Relaxed surfaces of V6Si5 (Ibam)

Miller indices refer to the conventional cell with roughly a = 7.4 Å, b = 15.8 Å, c = 4.8 Å. A slab's termination, or an adsorbate's site, needn't be the most stable one. Unless it was free, the lattice is the bulk crystal's, which may come from another functional.

A (010) slab (40 Si and 48 V atoms), relaxed in PBEsol:
88
Lattice="4.7848 0 0 0 14.8102 0 0 0 30.34" pbc="T T F"
Si 1.196 0 7.611
Si 3.589 0 7.611
Si 2.392 2.928 8.052
Si 0 4.561 8.118
Si 2.392 10.249 8.118
Si 0 11.882 8.052
V 0 1.986 8.306
V 2.392 12.824 8.306
V 2.392 5.542 8.386
V 0 9.268 8.386
V 2.392 0.945 9.65
V 0 13.865 9.65
V 0 6.551 9.661
V 2.392 8.259 9.661
V 1.201 3.709 10.172
V 3.584 3.709 10.172
V 1.191 11.101 10.172
V 3.593 11.101 10.172
Si 0 1.51 10.65
Si 2.392 13.3 10.65
Si 2.392 5.897 10.683
Si 0 8.913 10.683
Si 2.392 2.243 11.793
Si 0 5.169 11.784
Si 2.392 9.641 11.784
Si 0 12.567 11.793
V 1.196 0 12.179
V 3.589 0 12.179
V 1.196 7.405 12.19
V 3.589 7.405 12.19
V 0 2.864 12.907
V 2.392 4.547 12.903
V 0 10.263 12.903
V 2.392 11.946 12.907
V 2.392 1.826 14.134
V 0 5.581 14.125
V 2.392 9.229 14.125
V 0 12.985 14.134
Si 0 0.676 14.163
Si 2.392 6.726 14.17
Si 0 8.084 14.17
Si 2.392 14.134 14.163
Si 1.196 3.703 15.17
Si 3.589 3.703 15.17
Si 1.196 11.107 15.17
Si 3.589 11.107 15.17
Si 2.392 0.676 16.177
V 0 1.826 16.206
V 2.392 5.581 16.215
Si 0 6.726 16.17
Si 2.392 8.084 16.17
V 0 9.229 16.215
V 2.392 12.985 16.206
Si 0 14.134 16.177
V 2.392 2.864 17.433
V 0 4.547 17.437
V 2.392 10.263 17.437
V 0 11.946 17.433
V 1.196 0 18.161
V 3.589 0 18.161
V 1.196 7.405 18.15
V 3.589 7.405 18.15
Si 0 2.243 18.547
Si 2.392 12.567 18.547
Si 2.392 5.169 18.556
Si 0 9.641 18.556
Si 2.392 1.51 19.69
Si 0 5.897 19.657
Si 2.392 8.913 19.657
Si 0 13.3 19.69
V 1.191 3.709 20.168
V 3.593 3.709 20.168
V 1.201 11.101 20.168
V 3.584 11.101 20.168
V 0 0.945 20.69
V 2.392 6.551 20.679
V 0 8.259 20.679
V 2.392 13.865 20.69
V 2.392 1.986 22.034
V 0 5.542 21.954
V 2.392 9.268 21.954
V 0 12.824 22.034
Si 2.392 4.561 22.222
Si 0 10.249 22.222
Si 0 2.928 22.288
Si 2.392 11.882 22.288
Si 1.196 0 22.729
Si 3.589 0 22.729

A (010) slab (20 Si and 24 V atoms), relaxed in PBEsol with the first 18 atoms held:
44
Lattice="4.7848 0 0 0 7.4051 0 0 0 29.3324" pbc="T T F"
Si 2.392 2.205 11.792
Si 0 5.201 11.792
V 1.196 0 12.176
V 3.589 0 12.176
V 0 2.863 12.908
V 2.392 4.542 12.908
V 2.392 1.827 14.137
V 0 5.578 14.137
Si 0 0.673 14.162
Si 2.392 6.732 14.162
Si 1.196 3.703 15.17
Si 3.589 3.703 15.17
Si 2.392 0.673 16.178
V 0 1.827 16.203
V 2.392 5.578 16.203
Si 0 6.732 16.178
V 2.392 2.863 17.432
V 0 4.542 17.432
Si 1.196 0 7.602
Si 3.589 0 7.602
Si 2.392 2.845 8.074
Si 0 4.56 8.074
V 0 1.966 8.31
V 2.392 5.439 8.31
V 2.392 0.906 9.665
V 0 6.5 9.665
V 1.196 3.703 10.173
V 3.589 3.703 10.173
Si 0 1.511 10.655
Si 2.392 5.894 10.655
V 1.196 0 18.159
V 3.589 0 18.159
Si 0 2.239 18.546
Si 2.392 5.166 18.546
Si 2.392 1.506 19.666
Si 0 5.899 19.666
V 1.196 3.703 20.161
V 3.589 3.703 20.161
V 0 0.881 20.679
V 2.392 6.524 20.679
V 2.392 1.912 21.955
V 0 5.493 21.955
Si 0 2.898 22.235
Si 2.392 4.507 22.235

A (001) slab (50 Si and 60 V atoms), relaxed in PBEsol:
110
Lattice="7.4051 0 0 0 15.78 0 0 0 26.5219" pbc="T T F"
V 7.204 4.791 7.367
Si 3.716 7.895 7.369
V 3.833 12.66 7.38
Si 3 14.76 8.244
Si 0.63 6.851 8.274
Si 6.004 12.257 8.332
Si 4.441 0.962 8.438
Si 1.513 3.423 8.368
Si 5.076 4.424 8.445
V 5.55 6.773 8.528
Si 6.753 8.864 8.507
Si 2.198 11.274 8.471
V 5.489 14.582 8.625
V 1.901 1.079 8.739
V 6.549 2.346 8.73
V 2.823 5.735 8.724
V 1.872 8.895 8.66
V 4.573 10.116 8.657
V 0.838 13.519 8.795
Si 7.353 0.009 9.538
V 3.613 2.9 9.54
V 7.36 4.889 9.641
V 0.059 10.841 9.564
V 3.743 12.811 9.629
Si 3.76 7.891 9.722
V 0.819 2.217 10.809
V 4.524 5.625 10.845
V 1.821 6.832 10.835
Si 6.729 6.885 10.849
V 2.875 10.122 10.841
Si 5.248 11.29 10.842
V 6.595 13.537 10.814
V 1.868 14.723 10.8
Si 3.043 0.998 10.936
V 5.539 1.039 10.893
Si 5.845 3.405 10.888
Si 2.171 4.465 10.852
Si 0.666 8.891 10.902
V 5.587 8.938 10.941
Si 1.539 12.348 10.904
Si 4.368 14.778 10.879
V 3.689 2.998 12.049
Si 0.018 15.77 12.033
V 7.384 4.905 12.078
Si 3.683 7.878 12.078
V 0.001 10.873 12.053
V 3.734 12.783 12.084
Si 0.67 6.882 13.24
V 5.576 6.852 13.239
V 5.539 14.751 13.239
V 1.867 1.029 13.283
Si 4.374 1.016 13.269
V 6.573 2.247 13.254
Si 1.484 3.377 13.255
Si 5.187 4.513 13.266
V 2.864 5.638 13.265
V 1.829 8.928 13.282
Si 6.735 8.898 13.282
V 4.541 10.142 13.257
Si 2.218 11.267 13.256
Si 5.921 12.403 13.267
V 0.832 13.533 13.268
Si 3.031 14.764 13.253
V 3.671 2.997 14.438
Si 3.722 7.902 14.444
V 0.021 10.875 14.444
Si 7.387 0.01 14.489
V 7.404 4.907 14.469
V 3.716 12.782 14.473
Si 3.037 1.002 15.643
Si 5.866 3.432 15.618
V 1.818 6.842 15.58
Si 6.739 6.889 15.62
Si 1.56 12.375 15.634
V 1.866 14.741 15.628
Si 4.362 14.782 15.586
V 5.537 1.057 15.722
V 0.81 2.243 15.708
Si 2.157 4.49 15.68
V 4.53 5.658 15.681
Si 0.676 8.895 15.673
V 5.584 8.948 15.687
V 2.881 10.155 15.677
Si 5.234 11.315 15.67
V 6.586 13.563 15.713
Si 3.645 7.889 16.8
V 3.662 2.969 16.893
V 0.045 10.891 16.881
V 7.346 4.939 16.958
V 3.792 12.88 16.981
Si 0.053 15.771 16.984
V 6.567 2.261 17.727
V 4.582 10.045 17.798
V 0.856 13.434 17.792
V 5.504 14.701 17.783
V 1.916 1.198 17.897
V 2.833 5.664 17.865
V 5.533 6.885 17.862
Si 0.652 6.916 18.015
V 1.855 9.007 17.994
Si 5.207 4.506 18.051
Si 2.329 11.356 18.077
Si 2.964 14.818 18.084
Si 1.401 3.523 18.19
Si 6.775 8.929 18.248
Si 5.892 12.357 18.154
Si 4.405 1.02 18.278
V 3.572 3.12 19.142
Si 3.689 7.885 19.153
V 0.201 10.989 19.155

A (101) slab (30 Si and 36 V atoms), relaxed in PBEsol:
66
Lattice="8.8164 0 0 -4.4082 7.89 0 0 0 25.8862" pbc="T T F"
Si 3.108 6.961 7.324
Si 3.968 3.503 7.711
Si -2.606 7.757 7.707
V -1.233 5.686 7.813
V 6.401 3.109 7.876
V 2.052 4.956 7.907
Si 0.031 3.447 8.047
V -0.398 1.091 8.116
V 3.902 1.101 8.118
Si 0.735 6.921 8.399
V 5.026 5.621 8.621
Si 6.205 1.013 9.123
V 2.055 2.234 9.229
Si -1.829 4.441 9.833
V 5.08 2.968 9.906
V 0.691 4.943 9.888
V -1.518 6.815 9.903
V 2.775 6.881 9.936
Si -3.733 7.864 9.927
Si 3.165 4.512 10.107
V -0.702 2.159 10.437
Si 3.799 1.01 10.604
Si 0.572 6.89 11.28
V 5.096 5.616 11.391
Si 1.258 3.371 11.707
V 5.946 1.033 11.894
V 3.756 3.002 11.94
Si 3.76 7.869 11.942
V 1.555 1.031 11.978
V -0.626 4.902 11.96
Si 6.262 3.371 12.129
V 2.398 5.636 12.493
Si -1.864 6.879 12.576
Si 3.675 1.011 13.311
V -0.587 2.254 13.393
Si 4.366 4.519 13.757
Si 6.868 0.021 13.944
V 2.437 2.988 13.926
V -1.944 4.888 13.946
V 0.256 6.859 13.909
V 4.681 6.857 13.992
Si 0.554 4.519 14.179
V 5.532 2.274 14.495
Si 1.239 1 14.607
Si -1.987 6.88 15.282
V 2.513 5.731 15.449
Si -1.354 3.378 15.779
Si 5.544 0.026 15.959
V 7.853 1.009 15.95
V 3.329 1.075 15.984
V 1.12 2.947 15.998
V 5.548 4.923 15.981
Si 3.64 3.449 16.053
V -0.244 5.656 16.657
Si 4.423 6.877 16.763
V 5.602 2.269 17.265
Si 1.076 0.969 17.487
Si 1.781 4.443 17.839
V -2.091 6.789 17.768
V 2.21 6.8 17.77
V -0.241 2.934 17.979
V 4.227 4.781 18.01
V 3.044 2.204 18.073
Si 4.417 0.133 18.179
Si -2.156 4.387 18.175
Si 7.52 0.929 18.562

A (011) slab (30 Si and 36 V atoms), relaxed in PBEsol with the first 25 atoms held:
66
Lattice="7.4051 0 0 -3.7025 8.2447 0 0 0 28.1321" pbc="T T F"
Si 5.907 2.538 11.694
Si 3.703 7.203 11.859
Si 2.205 3.624 12.024
V 4.542 4.692 12.347
V 3.703 1.824 12.728
Si -0.673 5.892 12.711
V 1.827 5.868 12.704
V 0 3.644 13.28
V -1.827 7.845 13.303
Si 0.673 7.821 13.296
V 6.566 0.776 13.66
Si 1.498 1.844 13.984
Si 3.703 6.509 14.148
Si 5.201 2.93 14.313
V 2.863 3.998 14.637
V 3.703 1.129 15.017
V -1.827 5.174 14.993
Si 0.673 5.198 15.001
V 0 2.95 15.569
Si -0.673 7.126 15.585
V 1.827 7.151 15.593
V 0.839 0.082 15.949
Si 5.907 1.15 16.273
Si 3.703 5.815 16.438
Si 2.205 2.236 16.602
Si -0.038 0.353 7.393
Si 2.307 4.993 7.546
V 3.789 3.264 8.147
Si -0.657 7.277 8.074
V 4.472 6.223 8.16
V 1.872 7.187 8.318
Si 4.354 0.979 8.579
V 0.011 5.1 8.579
V 1.864 0.984 8.777
V -0.867 2.078 9.207
Si 1.512 3.279 9.278
Si 5.272 4.302 9.666
Si 3.712 7.998 9.663
V 2.925 5.441 10.077
V 3.706 2.547 10.378
V -1.841 6.56 10.424
Si 0.655 6.558 10.427
V 0.003 4.33 10.942
Si 3.045 0.287 10.967
V 5.51 0.29 11.017
V 0.871 1.483 11.384
V 4.563 3.331 16.958
Si -0.644 4.522 17.268
V 1.823 4.485 17.3
V 3.718 0.47 17.351
Si 0.65 6.474 17.836
V -0.027 2.27 17.948
V -1.855 6.449 17.887
V 2.915 7.59 18.235
Si 1.574 0.484 18.556
Si 3.677 5.006 18.797
V 2.852 2.637 18.992
Si 5.214 1.487 19.114
V 5.62 3.794 19.365
V 0.03 7.883 19.713
Si 0.706 3.811 19.752
V 1.79 5.921 19.936
V 0.162 1.487 20.149
V -2.945 6.92 20.064
Si -0.743 5.73 20.286
Si 2.325 8.042 20.806

A (110) slab (20 Si and 24 V atoms), relaxed in PBEsol:
44
Lattice="4.7848 0 0 2.3924 8.7156 0 0 0 27.6053" pbc="T T F"
Si 4.785 8.713 7.333
Si 4.785 2.388 7.835
Si 2.392 6.419 7.975
V 4.785 0.049 8.218
V 3.604 4.402 8.502
V 5.965 4.402 8.502
V 2.392 1.855 8.884
V 4.785 6.905 8.955
Si 3.582 8.672 10.347
Si 5.987 8.672 10.347
V 4.785 2.38 10.357
Si 2.392 3.736 10.471
Si 4.785 5.086 10.558
V 2.392 6.314 10.599
V 2.392 1.683 11.691
V 4.785 7.064 12.132
V 2.392 8.601 12.518
V 1.186 4.299 12.565
V 3.599 4.299 12.565
Si 4.785 2.219 12.804
Si 2.392 6.31 13.217
Si 2.392 0.373 13.628
Si 2.392 2.773 13.978
Si 4.785 5.552 14.388
Si 4.785 0.927 14.802
V 3.578 7.563 15.04
V 5.991 7.563 15.04
V 4.785 3.261 15.087
V 2.392 4.797 15.474
V 2.392 1.463 15.915
V 4.785 5.547 17.006
Si 2.392 6.776 17.048
Si 4.785 8.125 17.134
V 4.785 0.766 17.248
Si 1.19 3.189 17.258
Si 3.595 3.189 17.258
V 2.392 4.956 18.65
V 2.392 1.291 18.721
V 3.573 7.459 19.103
V 5.997 7.459 19.103
V 4.785 3.097 19.387
Si 4.785 5.442 19.63
Si 4.785 0.758 19.771
Si 2.392 3.148 20.272

A (121) slab (30 Si and 36 V atoms), relaxed in PBEsol:
66
Lattice="8.8164 0 0 -1.8115 8.8546 0 0 0 25.0392" pbc="T T F"
Si -0.774 7.763 7.364
V 2.59 1.007 7.6
Si 3.662 6.665 7.869
Si 4.442 2.596 8.004
V 2.535 4.248 8.014
Si 6.928 5.401 8.066
V 5.479 0.279 8.198
Si 0.682 2.512 8.419
V 7.013 3.06 8.411
V 1.433 7.535 8.515
V 5.868 7.469 8.657
V 4.651 4.739 9.236
V 1.241 0.343 9.361
Si 7.591 0.866 9.362
V 0.23 4.675 9.38
Si -0.76 6.793 9.689
Si 3.649 0.644 9.821
Si 2.452 5.795 9.876
V 2.554 3.012 10.092
V 5.625 2.077 10.215
V 3.805 7.956 10.345
Si 6.792 4.144 10.533
Si 5.609 6.232 10.864
V -0.152 2.506 11.072
V 6.87 8.3 11.17
V 1.041 7.434 11.327
Si 1.163 4.763 11.636
Si 1.768 0.914 11.719
Si 4.397 3.58 11.687
Si 6.811 0.758 12.031
V 4.296 1.193 12.079
V 3.372 5.648 12.138
V -1.094 5.662 12.076
V 6.47 2.941 12.901
V 2.12 2.927 12.963
V 5.547 7.396 12.96
Si 3.031 7.831 13.008
Si -0.742 7.675 13.32
Si -0.136 3.826 13.403
Si 5.446 5.009 13.352
V -0.015 1.155 13.712
V 2.972 0.289 13.869
V 1.178 6.083 13.968
Si 4.233 2.357 14.175
Si 3.051 4.445 14.506
V 6.037 0.633 14.694
V 4.218 6.512 14.824
V 7.289 5.577 14.948
Si 7.391 2.794 15.163
Si 6.194 7.945 15.219
Si 1.786 1.796 15.351
V 0.796 3.914 15.659
Si 2.252 7.723 15.677
V -0.215 8.246 15.678
V 5.192 3.85 15.803
V 3.974 1.12 16.382
V 8.41 1.054 16.524
V 2.83 5.529 16.628
Si 0.344 6.077 16.621
V 4.363 8.31 16.841
Si 2.915 3.188 16.973
V 7.307 4.341 17.025
Si 5.401 5.993 17.035
Si 6.181 1.924 17.17
V 7.253 7.582 17.439
Si 1.8 0.826 17.675

A (031) slab (30 Si and 36 V atoms), relaxed in PBEsol:
66
Lattice="7.4051 0 0 -3.7025 10.666 0 0 0 24.6825" pbc="T T F"
Si -0.87 3.22 7.575
Si -2.094 6.848 7.609
Si 7.023 0.649 7.695
V 3.66 8.834 7.687
Si 3.773 1.957 7.897
V 1.057 10.162 7.887
V 1.615 3.069 7.956
V -0.091 5.561 8.001
Si 1.438 7.595 8.168
V 2.009 0.154 8.282
V 4.588 4.252 8.669
Si 2.214 5.123 9.077
V -0.77 8.53 9.179
V 3.668 7.137 9.367
V 5.645 1.726 9.491
Si 0.664 1.567 9.63
V 0.02 4.016 9.804
Si 3.733 0.366 9.885
V 1.862 9.291 9.892
Si -3.034 9.38 9.876
Si -1.485 5.996 9.975
V 2.799 2.715 10.272
V 0.867 6.739 10.733
Si 5.214 3.489 11.046
V 3.696 5.417 11.122
Si 6.729 0.115 11.343
V 1.828 0.135 11.352
Si 0.027 9.289 11.525
V -1.893 7.714 11.573
Si 3.02 7.706 11.638
V -0.011 2.421 11.743
Si 1.492 4.35 11.769
V 4.569 1.093 12.17
V -0.866 5.148 12.512
Si 2.211 1.89 12.913
V 3.714 3.819 12.94
Si -3.02 9.201 13.045
V 1.893 9.193 13.11
Si -0.027 7.618 13.158
V 1.874 6.106 13.331
Si 4.379 6.125 13.34
V 0.007 0.824 13.561
Si 5.893 2.752 13.637
V -0.867 10.168 13.949
V 0.903 3.525 14.411
Si 5.187 0.245 14.708
Si -0.03 5.875 14.798
Si 3.034 7.527 14.807
V -1.862 7.616 14.791
V 3.682 2.225 14.878
Si 3.039 4.673 15.052
V 5.462 4.515 15.192
V 3.737 9.77 15.316
V 0.77 8.377 15.503
Si 1.488 1.118 15.606
V 6.52 1.989 16.013
V 1.694 6.087 16.401
Si -1.438 9.311 16.515
V 3.793 0.68 16.682
V 2.088 3.171 16.727
Si -0.07 4.283 16.785
V -1.057 6.745 16.796
Si 4.084 5.591 16.987
V 3.745 8.073 16.996
Si 4.573 3.021 17.107
Si 2.094 10.059 17.073

A (170) slab (50 Si and 60 V atoms), relaxed in PBEsol:
110
Lattice="4.7848 0 0 2.3924 27.0921 0 0 0 24.4776" pbc="T T F"
Si 4.785 17.707 7.263
Si 4.785 3.785 7.449
Si 4.785 21.931 7.391
V 2.392 2.801 7.482
V 4.785 10.192 7.508
Si 2.392 11.533 7.646
V 3.556 24.154 7.77
V 6.014 24.154 7.77
Si 2.392 5.299 7.9
Si 4.785 12.813 7.879
Si 2.392 26.351 7.87
Si 1.175 8.094 8.125
Si 3.61 8.094 8.125
V 4.785 15.345 8.062
V 4.785 26.927 8.104
V 3.6 19.788 8.213
V 5.969 19.788 8.213
V 4.785 6.048 8.437
V 2.392 16.805 8.385
Si 2.392 22.052 8.394
V 4.785 1.594 8.457
V 2.392 14.021 8.496
V 2.392 9.778 9.372
Si 2.392 1.786 9.575
Si 4.785 10.934 9.646
Si 4.785 24.84 9.628
V 1.191 3.981 9.723
V 3.594 3.981 9.723
V 4.785 17.454 9.682
V 4.785 22.335 9.928
V 2.392 6.751 9.968
Si 2.392 12.19 9.986
Si 2.392 18.649 9.96
Si 3.578 15.362 10.192
Si 5.992 15.362 10.192
Si 4.785 19.884 10.295
V 2.392 23.877 10.319
V 4.785 8.464 10.415
V 4.785 13.265 10.373
V 3.578 26.887 10.407
V 5.992 26.887 10.407
V 2.392 21.04 10.634
Si 4.785 2.092 10.844
Si 4.785 5.926 10.817
Si 2.392 8.752 11.569
V 2.392 16.953 11.582
Si 2.392 4.89 11.712
V 1.203 10.986 11.755
V 3.582 10.986 11.755
V 2.392 13.845 11.915
Si 4.785 18.058 11.942
V 4.785 24.565 11.916
V 2.392 2.308 12.029
Si 3.583 22.497 12.239
Si 5.986 22.497 12.239
Si 2.392 25.656 12.169
Si 2.392 19.337 12.308
V 4.785 15.593 12.448
Si 4.785 26.935 12.536
V 4.785 4.056 12.563
V 4.785 20.428 12.562
V 1.19 6.915 12.723
V 3.595 6.915 12.723
Si 4.785 13.011 12.765
V 4.785 0.948 12.896
Si 4.785 9.149 12.908
Si 2.392 15.809 13.634
Si 2.392 11.975 13.661
V 2.392 23.953 13.843
V 2.392 4.636 14.105
V 2.392 9.437 14.063
V 3.578 18.106 14.07
V 5.992 18.106 14.07
V 2.392 21.117 14.159
Si 4.785 25.109 14.183
Si 1.185 2.539 14.285
Si 3.599 2.539 14.285
Si 4.785 5.711 14.491
V 4.785 11.15 14.509
V 4.785 22.658 14.549
Si 2.392 26.344 14.517
V 2.392 0.446 14.796
Si 2.392 6.967 14.832
V 3.584 13.92 14.755
V 5.986 13.92 14.755
Si 4.785 20.153 14.85
Si 4.785 16.115 14.902
V 4.785 8.123 15.105
V 4.785 3.88 15.982
V 2.392 11.853 16.041
V 2.392 16.307 16.02
V 4.785 1.096 16.093
Si 2.392 22.941 16.083
V 3.6 25.205 16.264
V 5.969 25.205 16.264
V 2.392 2.556 16.416
Si 1.218 9.807 16.353
Si 3.567 9.807 16.353
V 4.785 18.066 16.373
Si 2.392 5.088 16.599
Si 4.785 12.602 16.578
Si 2.392 18.643 16.607
V 3.556 20.839 16.708
V 6.014 20.839 16.708
Si 4.785 6.368 16.832
V 2.392 7.709 16.969
Si 2.392 14.116 17.029
V 4.785 15.1 16.996
Si 4.785 23.062 17.086
Si 2.392 0.194 17.215

A (141) slab (40 Si and 48 V atoms), relaxed in PBEsol with the first 35 atoms held:
88
Lattice="8.8164 0 0 0.7853 11.263 0 0 0 25.8206" pbc="T T F"
Si 6.953 3.648 10.961
Si 8.251 6.494 10.991
Si 4.448 9.907 10.961
V 6.411 8.22 11.053
Si 3.759 4.81 11.232
V 3.703 7.436 11.823
V 4.685 2.643 11.912
V 0.236 2.662 11.893
V 6.356 11.108 11.911
V 2.516 0.75 12.048
V 1.534 5.543 11.96
V 5.984 5.524 11.978
V 0.649 8.341 11.961
Si 2.461 3.376 12.639
V 9.41 11.229 12.818
Si 6.785 1.693 12.88
Si 8.083 4.538 12.911
Si 2.557 9.542 12.91
Si 7.558 9.268 13.179
V 5.057 9.674 13.318
V 8.167 6.907 13.368
Si 5.666 7.313 13.508
Si 4.356 0.78 13.776
Si 5.655 3.626 13.807
Si 1.852 7.039 13.777
V 3.815 5.352 13.869
Si 1.162 1.942 14.047
V 1.107 4.568 14.638
V 3.759 8.24 14.726
V 2.874 11.038 14.727
V 7.241 11.057 14.708
V 3.387 2.656 14.794
V 7.754 2.675 14.775
V 6.869 5.473 14.776
V 0.705 9.145 14.864
Si 4.629 9.915 7.365
V 3.945 1.081 7.692
Si 3.276 3.441 7.698
V 0.95 4.177 7.765
Si 1.419 1.726 7.918
Si 0.693 6.518 8.11
Si 1.81 9.136 8.096
Si 6.281 1.411 8.166
Si 6.242 7.967 8.449
V 9.058 11.062 8.582
V 8.228 2.692 9.021
V 2.745 5.343 9.104
V 7.264 5.564 9.059
V 3.293 11.113 9.069
V 3.938 8.416 9.164
V 8.476 8.406 9.22
V 6.369 10.391 9.155
V 5.114 3.585 9.368
Si 5.017 6.269 9.692
Si 1.832 7.366 10.044
Si 4.377 1.147 10.09
V 2.403 2.854 10.098
Si 0.502 4.552 10.063
Si 0.645 0.907 10.386
V 6.947 1.276 10.526
V 1.933 9.761 10.517
Si 8.272 10.168 10.784
Si 8.663 0.419 15.33
V 6.794 8.354 15.589
Si 8.774 6.666 15.714
Si 4.969 10.108 15.738
Si 5.414 1.656 15.772
Si 4.935 6.422 15.861
V 5.464 4.035 16.187
V 2.425 6.75 16.166
V 1.115 2.332 16.44
Si 2.882 4.317 16.462
Si 2.575 9.207 16.73
Si 3.101 0.75 16.778
Si 8.05 4.126 16.758
Si 8.283 10.208 16.892
V 7.382 1.582 17.156
V 6.878 6.312 17.417
V 0.819 0.037 17.458
V 4.697 8.157 17.459
V 6.156 11.062 17.507
V 9.247 8.036 17.563
V 4.306 2.671 17.681
V 1.091 5.531 17.662
V 4.305 5.577 18.072
Si 6.931 8.67 18.236
Si 6.259 3.974 18.512
Si 2.588 7.3 18.615
